Relaxed structures: amorphous Hf58Sr42 oxide

A learned potential made each cell by melting and quenching, and DFT then relaxed it at 0 K.

A cell of the glass, with its volume free (Hf22O60Sr16), relaxed in r2SCAN+rVV10:
98
Lattice="11.3694 0 0 0 11.3694 0 0 0 11.3694" pbc="T T T"
Sr 5.84 7.855 0.013
Sr 0.873 6.299 0.315
O 5.638 4.757 0.5
O 9.493 5.827 0.501
Hf 3.26 10.201 0.509
O 9.927 10.936 0.582
O 4.205 0.586 0.771
O 9.317 2.685 0.858
O 3.504 8.137 0.996
O 0.332 4.098 1.148
Hf 8.456 0.829 1.292
O 6.634 1.955 1.299
O 3.51 3.095 1.692
Hf 9.833 4.389 1.75
Sr 8.821 8.415 1.771
O 7.307 10.607 1.863
O 6.871 6.943 2.122
Hf 4.963 1.728 2.233
Hf 6.194 5.117 2.324
O 2.586 10.422 2.438
O 11.176 8.109 2.485
Sr 0.234 10.522 2.546
O 1.917 6.143 2.65
Hf 3.533 7.429 2.815
O 8.012 4.325 2.977
O 0.092 1.685 3.133
Sr 1.566 3.582 3.055
O 8.835 0.761 3.397
O 4.69 5.922 3.447
O 5.272 0.159 3.476
O 5.552 3.356 3.54
O 10.771 5.185 3.573
O 4.835 8.794 3.582
Hf 0.589 7.019 3.902
Hf 7.268 10.89 3.889
O 8.353 9.214 4.016
Hf 3.685 10.406 4.035
O 2.274 8.408 4.182
Hf 10.372 1.4 4.726
Sr 6.58 7.641 4.684
O 2.955 0.801 4.767
Hf 7.158 3.301 4.754
O 6.976 1.372 5.189
O 9.21 3.171 5.197
Hf 9.63 5.203 5.267
O 10.972 10.964 5.365
O 7.669 5.441 5.457
O 1.829 6.24 5.522
O 10.522 7.037 5.478
Sr 3.852 4.727 5.57
O 6.751 10.159 5.85
O 3.645 9.912 6.092
Hf 2.873 8.012 6.229
O 0.111 2.083 6.314
Sr 9.359 9.14 6.251
O 6.072 3.825 6.379
O 4.685 6.906 6.384
Hf 3.209 0.554 6.687
O 9.116 0.687 6.777
O 1.008 8.392 6.875
Hf 7.152 0.396 7.042
O 3.377 2.574 6.992
O 10.556 4.911 7.038
Hf 0.467 6.486 7.32
O 7.628 7.467 7.272
Hf 11.096 0.39 7.458
Hf 6.572 5.793 7.499
O 5.025 0.6 7.63
O 1.697 0.058 7.838
Sr 9.219 3.002 7.796
Hf 5.178 2.776 7.971
O 2.083 5.504 7.972
Sr 5.58 9.044 7.956
Sr 1.333 3.21 8.159
O 4.708 4.743 8.155
O 7.047 2.067 8.273
O 3.211 8.102 8.293
O 10.359 10.158 8.601
O 7.447 10.517 8.625
O 7.797 4.855 8.708
Hf 3.718 6.286 8.943
O 10.851 1.677 8.993
O 5.688 6.883 9.147
O 11.361 7.034 9.186
Sr 1.266 9.31 9.161
Sr 8.986 6.804 9.578
O 4.999 2.738 9.988
Hf 8.952 10.472 10.039
Sr 5.738 0.398 10.275
O 2.149 2.952 10.362
O 4.563 9.726 10.39
O 8.042 0.791 10.659
Sr 7.348 3.367 10.687
O 3.149 5.666 10.739
O 8.245 8.781 10.74
Hf 3.705 3.746 11.18
O 1.502 10.592 11.206
Sr 0.323 1.703 11.329

A cell of the glass, with its volume free (Hf22O60Sr16), relaxed in r2SCAN+rVV10:
98
Lattice="11.3106 0 0 0 11.3106 0 0 0 11.3106" pbc="T T T"
Hf 11.225 5.869 0.193
Hf 0.209 9.295 0.234
O 4.263 8.57 0.32
O 4.559 11.272 0.647
Hf 8.49 4.128 0.924
O 3.685 5.396 0.878
O 7.469 10.816 0.991
O 0.995 4.304 1.314
O 6.962 5.594 1.309
O 9.623 2.526 1.419
Sr 8.296 7.585 1.356
Hf 0.305 2.025 1.456
O 11.303 11.273 1.532
Sr 5.85 1.831 1.586
O 2.36 1.972 1.733
O 9.834 5.545 1.731
Hf 3.01 3.971 1.986
Sr 2.971 7.367 2.156
O 0.933 8.952 2.223
Sr 2.938 10.772 2.259
O 6.408 8.848 2.631
O 7.428 3.58 2.753
Hf 7.61 10.424 2.924
O 9.455 8.825 2.965
O 4.641 3.757 3.281
Hf 6.436 5.238 3.302
Hf 11.033 10.134 3.335
O 6.452 0.547 3.47
O 0.076 2.42 3.505
Sr 0.008 4.834 3.574
O 2.409 5.177 3.556
O 9.359 11.289 3.663
Sr 8.975 2.232 3.781
O 4.818 6.485 3.809
O 3.829 9.119 3.782
O 7.583 6.745 4.068
O 1.287 11.21 4.194
Hf 5.528 8.333 4.327
Hf 9.093 7.927 4.852
Sr 5.716 2.153 5.024
O 10.474 6.455 5.01
O 7.658 9.525 5.02
Hf 3.797 4.93 5.067
Hf 0.823 1.579 5.19
O 6.005 4.687 5.336
O 10.505 9.506 5.309
O 2.193 3.064 5.459
O 9.323 3.769 5.548
O 7.773 1.192 5.871
Sr 2.814 10.102 5.882
Hf 9.032 10.893 5.872
O 4.218 0.794 6.14
O 10.351 1.232 6.112
O 5.121 9.022 6.221
O 3.453 6.485 6.306
Hf 9.56 5.493 6.582
O 1.636 0.715 6.878
O 4.218 3.854 6.866
O 8.917 7.404 6.853
Hf 8.648 2.573 7.107
Hf 3.112 2.122 7.212
Hf 6.115 4.692 7.474
Sr 5.958 11.11 7.595
O 8.125 4.574 7.665
O 11.01 4.816 7.652
Hf 4.466 7.794 7.663
O 6.685 2.529 7.795
Sr 1.45 6.516 7.78
O 8.836 10.593 7.77
O 6.047 6.639 7.896
O 2.483 8.729 7.977
Sr 11.251 0.138 8.497
O 1.742 2.868 8.642
O 9.794 2.207 8.679
O 4.249 1.551 8.778
Sr 8.796 8.536 9.108
O 4.833 9.338 9.159
Hf 11.249 3.538 9.339
O 3.544 6.782 9.285
O 5.554 4.395 9.36
Hf 5.841 2.406 9.78
O 6.525 0.365 9.911
Sr 3.207 4.485 9.947
O 0.937 5.248 9.893
Hf 2.966 8.611 10.105
O 10.266 10.174 10.286
Sr 2.789 1.127 10.623
O 9.868 4.55 10.648
O 1.757 10.2 10.584
O 0.305 2.02 10.741
O 7.074 8.427 10.745
Sr 8.895 0.834 10.846
Sr 5.599 6.486 10.769
Hf 5.857 10.043 11.04
O 7.358 2.844 11.118
O 4.435 2.795 11.231
O 1.49 7.612 11.199
O 10.256 7.632 11.173

A cell of the glass, with its volume free (Hf22O60Sr16), relaxed in r2SCAN+rVV10:
98
Lattice="11.2927 0 0 0 11.2927 0 0 0 11.2927" pbc="T T T"
O 6.777 3.783 0.022
Hf 8.171 5.379 0.206
Hf 11.051 7.246 0.201
O 1.643 6.522 0.256
O 8.984 7.352 0.254
O 9.031 2.338 0.434
Sr 1.979 10.821 0.461
Sr 9.361 11.186 0.548
O 11.183 9.193 0.634
O 7.008 9.39 0.639
O 10.199 5.364 0.843
Sr 5.087 5.441 0.905
Hf 5.761 11.055 0.936
Hf 3.019 2.832 0.959
O 4.249 9.625 0.956
O 4.545 1.33 1.304
O 1.606 4.118 1.689
O 7.39 5.336 2.048
O 7.419 0.167 2.132
Hf 1.806 6.035 2.239
O 11.273 0.127 2.318
Sr 7.449 2.778 2.331
O 3.577 6.813 2.424
O 4.501 3.605 2.483
O 0.237 7.319 2.51
Hf 11.125 9.365 2.619
O 2.296 1.539 2.672
O 9.18 9.007 2.727
O 6.017 7.949 2.894
Hf 4.06 8.798 2.912
O 2.085 9.639 2.892
Sr 9.295 6.405 3.002
Hf 7.234 9.493 2.998
O 5.308 10.466 3.166
Hf 4.256 1.901 3.508
Sr 0.406 3.186 3.57
O 9.379 3.934 3.704
Hf 1.441 0.12 3.903
O 1.336 5.466 4.202
Sr 5.973 5.989 4.303
O 5.976 1.846 4.522
O 11.29 10.034 4.537
O 3.118 3.149 4.755
O 3.244 0.41 4.886
O 3.864 8.368 4.907
O 7.62 9.404 4.99
O 8.374 6.38 5.241
O 0.733 1.478 5.287
Sr 9.296 11.263 5.426
Hf 8.75 4.248 5.524
Sr 0.837 7.93 5.488
Hf 2.55 4.926 5.732
Sr 5.21 10.412 5.809
O 4.36 5.563 5.914
O 6.813 4.231 6.02
O 8.649 2.295 6.081
Hf 2.666 1.856 6.311
Hf 6.519 2.245 6.513
Hf 8.126 7.965 6.507
O 6.159 7.561 6.621
O 10.196 4.627 6.787
Hf 4.081 7.433 6.841
O 2.159 6.564 6.884
O 7.021 0.311 6.991
O 4.538 1.667 6.982
O 10.241 7.46 7.014
O 0.684 9.654 7.128
O 2.069 3.645 7.164
O 9.003 9.795 7.331
O 3.611 9.284 7.561
Sr 10.97 2.474 7.728
O 1.789 1.064 7.923
Sr 6.321 5.411 8.373
Hf 10.012 5.766 8.426
Hf 10.631 9.019 8.443
Hf 2.144 10.468 8.352
O 6.5 2.861 8.492
O 8.247 7.124 8.508
O 4.283 6.682 8.708
Hf 7.823 10.955 8.687
O 9.085 1.263 9.051
O 6.538 9.458 9.103
O 0.054 4.499 9.193
Sr 2.287 5.401 9.277
Sr 4.341 1.817 9.438
O 11.043 7.248 9.48
O 8.663 4.546 9.57
O 0.801 9.895 9.656
O 9.144 9.711 9.844
O 3.484 10.9 9.806
Sr 4.435 8.706 9.981
Hf 7.794 2.557 10.091
Hf 7.668 8.289 10.345
O 6.736 0.701 10.476
O 6.631 6.564 10.687
O 3.731 3.943 10.775
O 1.802 1.856 11.098
Sr 11.147 3.347 11.25

A cell of the glass, with its volume free (Hf23O62Sr16), relaxed in r2SCAN+rVV10:
101
Lattice="11.4715 0 0 0 11.4715 0 0 0 11.4715" pbc="T T T"
O 3.599 10.469 0.082
Hf 1.724 11.227 0.084
O 1.559 5.905 0.398
O 7.92 1.559 0.621
O 1.968 2.626 0.712
Hf 8.497 3.561 0.82
O 9.187 5.474 0.87
Hf 11.227 5.003 1.174
Sr 10.922 8.324 1.344
O 4.922 1.728 1.467
O 10.419 3.123 1.458
Sr 10.036 0.624 1.667
Sr 3.285 4.692 1.801
O 1.624 0.203 2.03
O 9.208 9.833 2.089
O 6.591 10.994 2.186
Hf 6.744 1.598 2.518
O 7.483 3.582 2.502
Sr 4.227 11.036 2.538
Hf 1.354 2.221 2.683
O 0.963 4.279 2.697
O 10.82 6.269 2.738
O 1.426 8.074 2.751
Sr 8.125 6.249 3.066
O 7.148 8.331 3.52
O 8.408 0.882 3.593
O 11.187 1.578 3.648
Hf 7.898 10.198 3.58
O 2.914 2.703 3.727
O 3.021 5.865 3.874
Hf 1.084 6.451 3.867
O 5.588 1.487 4.122
Sr 10.257 3.89 4.21
O 6.026 6.047 4.376
Sr 1.521 9.765 4.431
O 3.29 0.055 4.727
O 4.009 8.786 4.937
O 9.275 5.995 5.185
Hf 5.969 7.998 5.164
O 9.164 10.487 5.175
Hf 10.064 0.838 5.252
Hf 3.949 1.937 5.346
Hf 4.328 5.314 5.271
O 6.339 10.199 5.252
O 0.459 5.057 5.44
O 0.648 7.627 5.477
O 8.894 2.582 5.688
O 0.321 11.359 5.716
O 5.139 3.571 5.819
Sr 7.032 1.164 6.091
Hf 4.403 10.424 6.088
O 11.287 2.609 6.293
Sr 7.403 4.925 6.417
Hf 10.663 6.454 6.531
O 4.826 6.749 6.545
O 2.954 4.948 6.722
O 7.212 7.757 6.68
O 4.857 0.787 6.848
O 2.414 2.146 6.774
Hf 1.296 3.945 7.028
Hf 1.219 0.494 7.301
Sr 2.668 7.622 7.268
O 2.636 10.536 7.287
O 9.587 0.617 7.383
Sr 8.445 9.611 7.431
Hf 9.661 2.807 7.644
O 9.672 4.817 7.653
O 5.066 9.331 7.685
O 0.619 5.763 7.882
O 10.288 8.008 7.856
O 7.556 2.721 7.958
Hf 5.897 7.521 8.444
O 6.609 5.67 8.503
O 0.178 1.852 8.601
O 0.212 10.66 8.633
Sr 4.539 4.52 8.825
Sr 4.333 11.146 9.138
O 1.87 3.965 9.211
Hf 10.081 0.3 9.429
O 4.197 6.996 9.388
O 1.572 7.746 9.388
O 7.934 0.095 9.505
Hf 11.287 8.79 9.48
O 9.479 2.271 9.727
Hf 7.363 2.054 9.816
Sr 8.612 5.976 9.815
O 7.18 8.282 9.751
O 5.344 1.742 9.895
Hf 0.924 5.839 9.872
O 2.483 1.148 10.142
Hf 0.789 2.603 10.351
O 9.827 9.926 10.352
O 10.813 7.036 10.537
O 7.429 3.897 10.678
O 11.196 4.323 10.653
O 11.397 0.804 11.078
O 4.221 4.091 11.186
Hf 4 2.22 11.293
Sr 3.019 8.02 11.288
O 0.931 9.474 11.28
Sr 7.624 10.019 11.394
